Relaxed surfaces of Zn2CdS3 (Imm2)

Miller indices refer to the conventional cell with roughly a = 4.0 Å, b = 11.8 Å, c = 5.6 Å. A slab's termination, or an adsorbate's site, needn't be the most stable one. Unless it was free, the lattice is the bulk crystal's, which may come from another functional.

A (100) slab (6 Cd, 18 S and 12 Zn atoms), relaxed in r2SCAN:
36
Lattice="5.5752 0 0 0 11.77 0 0 0 24.1292" pbc="T T F"
S 4.391 5.885 6.954
S 4.087 2.123 7.105
S 4.087 9.647 7.105
Cd 5.25 0 7.547
Zn 5.283 3.944 7.673
Zn 5.283 7.826 7.673
Cd 2.852 5.885 8.952
S 1.633 0 9.1
Zn 2.859 1.995 9.059
Zn 2.859 9.775 9.059
S 1.39 3.823 9.207
S 1.39 7.947 9.207
S 4.401 5.885 11.028
Cd 0.065 0 11.126
S 4.156 2.074 11.054
S 4.156 9.696 11.054
Zn 0.055 3.902 11.154
Zn 0.055 7.868 11.154
Zn 2.843 1.983 12.975
Cd 2.853 5.885 13.003
Zn 2.843 9.787 12.975
S 1.614 0 13.101
S 1.369 3.811 13.075
S 1.369 7.959 13.075
S 4.178 2.062 14.922
S 4.178 9.708 14.922
S 4.42 5.885 15.03
Zn 0.071 3.89 15.07
Zn 0.071 7.88 15.07
Cd 0.064 0 15.177
Zn 2.496 1.941 16.456
Zn 2.496 9.829 16.456
Cd 2.463 5.885 16.583
S 1.299 3.762 17.024
S 1.299 8.008 17.024
S 1.603 0 17.175

A (010) slab (3 Cd, 9 S and 6 Zn atoms), relaxed in r2SCAN:
18
Lattice="3.8997 0 0 0 5.5752 0 0 0 30.31" pbc="T T F"
S 0 4.087 7.074
Zn 1.95 3.11 7.691
Cd 0 5.482 9.172
S 1.95 1.506 9.306
Zn 1.95 2.743 11.299
S 0 4.06 11.324
S 1.95 1.259 13.086
Zn 0 5.522 13.146
Cd 1.95 2.725 15.155
S 0 4.328 15.155
S 1.95 1.259 17.224
Zn 0 5.522 17.164
Zn 1.95 2.743 19.011
S 0 4.06 18.986
S 1.95 1.506 21.004
Cd 0 5.482 21.138
Zn 1.95 3.11 22.619
S 0 4.087 23.236

A (132) slab (6 Cd, 18 S and 12 Zn atoms), relaxed in r2SCAN with the first 12 atoms held:
36
Lattice="6.7975 0 0 0.0491 9.587 0 0 0 24.4485" pbc="T T F"
S 1.082 3.996 11.117
S 5.802 0.799 11.235
Zn 1.132 6.343 11.219
Cd 3.453 9.551 11.22
Zn 5.707 3.147 11.253
S 3.355 7.032 11.368
S 6.761 7.174 13.08
Cd 2.286 3.143 13.183
S 4.684 3.977 13.199
Zn 4.588 6.325 13.217
Zn 6.811 9.521 13.182
S 2.187 0.624 13.332
S 3.384 7.231 7.117
S 5.687 0.523 7.25
S 1.348 4.056 7.211
Cd 6.023 2.913 7.675
Zn 1.483 6.235 7.774
Zn 3.671 9.369 7.762
S 2.177 0.857 9.164
Zn 2.238 3.223 9.184
Cd 4.534 6.366 9.19
Zn 6.835 9.57 9.218
S 0.126 7.224 9.311
S 4.475 3.85 9.394
S 5.569 0.78 15.015
S 3.522 7.156 15.147
Zn 5.631 3.119 15.195
Zn 3.447 9.514 15.243
S 1.062 3.839 15.289
Cd 1.1 6.37 15.269
Zn 2.605 2.869 16.65
Zn 4.832 6.076 16.673
Cd 0.286 9.368 16.775
S 4.567 3.875 17.109
S 2.479 0.698 17.227
S 6.73 7.02 17.416
